Relaxed crystal structures

CoF2·2H2O (C2/m), relaxed in r2SCAN+rVV10:
{"group": "C2/m", "cell": {"a": 6.372, "b": 7.55, "c": 3.075, "beta": 100.91}, "sites": [["Co", "2a", 0, 0, 0], ["O", "4g", 0, 0.2639, 0], ["H", "8j", 0.1077, 0.3402, 0.1782], ["F", "4i", 0.2244, 0, 0.5942]]}

CoCl2·2H2O (C2/m), relaxed in r2SCAN+rVV10:
{"group": "C2/m", "cell": {"a": 7.208, "b": 8.385, "c": 3.499, "beta": 97.32}, "sites": [["Co", "2a", 0, 0, 0], ["O", "4g", 0, 0.239, 0], ["H", "8j", 0.0901, 0.3075, 0.1537], ["Cl", "4i", 0.2409, 0, 0.5612]]}

NH4CoCl3 (P63), relaxed in r2SCAN+rVV10:
{"group": "P6_3", "cell": {"a": 6.895, "c": 5.913}, "sites": [["Co", "2a", 0, 0, 0], ["Cl", "6c", 0.1399, 0.3223, 0.2489], ["N", "2b", "1/3", "2/3", 0.7838], ["H", "2b", "1/3", "2/3", 0.9569], ["H", "6c", 0.3375, 0.527, 0.7296]]}

Co(NH2)2 (Ibam), relaxed in r2SCAN+rVV10:
{"group": "Ibam", "cell": {"a": 9.861, "b": 4.586, "c": 5.329}, "sites": [["Co", "4a", 0, 0, 0.25], ["N", "8j", 0.1093, 0.2227, 0], ["H", "8j", 0.2106, 0.1812, 0], ["H", "8j", 0.1002, 0.4435, 0]]}

CoF3·2H2O (C2/m), relaxed in r2SCAN+rVV10:
{"group": "C2/m", "cell": {"a": 6.986, "b": 7.4, "c": 3.85, "beta": 115.57}, "sites": [["Co", "2a", 0, 0, 0], ["F", "2c", 0, 0, 0.5], ["F", "4i", 0.2969, 0, 0.2326], ["O", "4g", 0, 0.2664, 0], ["H", "8j", 0.0717, 0.3435, 0.8847]]}

GaF3·2H2O (C2/m), relaxed in r2SCAN+rVV10:
{"group": "C2/m", "cell": {"a": 7.055, "b": 7.295, "c": 3.807, "beta": 115.24}, "sites": [["Ga", "2a", 0, 0, 0], ["F", "2c", 0, 0, 0.5], ["F", "4i", 0.2932, 0, 0.2167], ["O", "4g", 0, 0.2661, 0], ["H", "8j", 0.079, 0.3443, 0.8979]]}

Co2F6·3H2O (Cm), relaxed in r2SCAN+rVV10:
{"group": "Cm", "cell": {"a": 10.172, "b": 3.852, "c": 8.838, "beta": 120.26}, "sites": [["Co", "2a", 0.1787, 0, 0.2222], ["Co", "2a", 0.8295, 0, 0.7782], ["F", "2a", 0.1776, 0.5, 0.2242], ["F", "2a", 0.8304, 0.5, 0.7733], ["F", "2a", 0.0039, 0, 0.0032], ["F", "2a", 0.3533, 0, 0.4348], ["F", "2a", 0.654, 0, 0.5589], ["F", "2a", 0.7157, 0, 0.8968], ["O", "2a", 0.2942, 0, 0.1118], ["O", "2a", 0.0593, 0, 0.331], ["O", "2a", 0.9543, 0, 0.6631], ["H", "4b", 0.2635, 0.2039, 0.031], ["H", "4b", 0.0877, 0.2022, 0.4103], ["H", "4b", 0.9282, 0.2017, 0.5846]]}
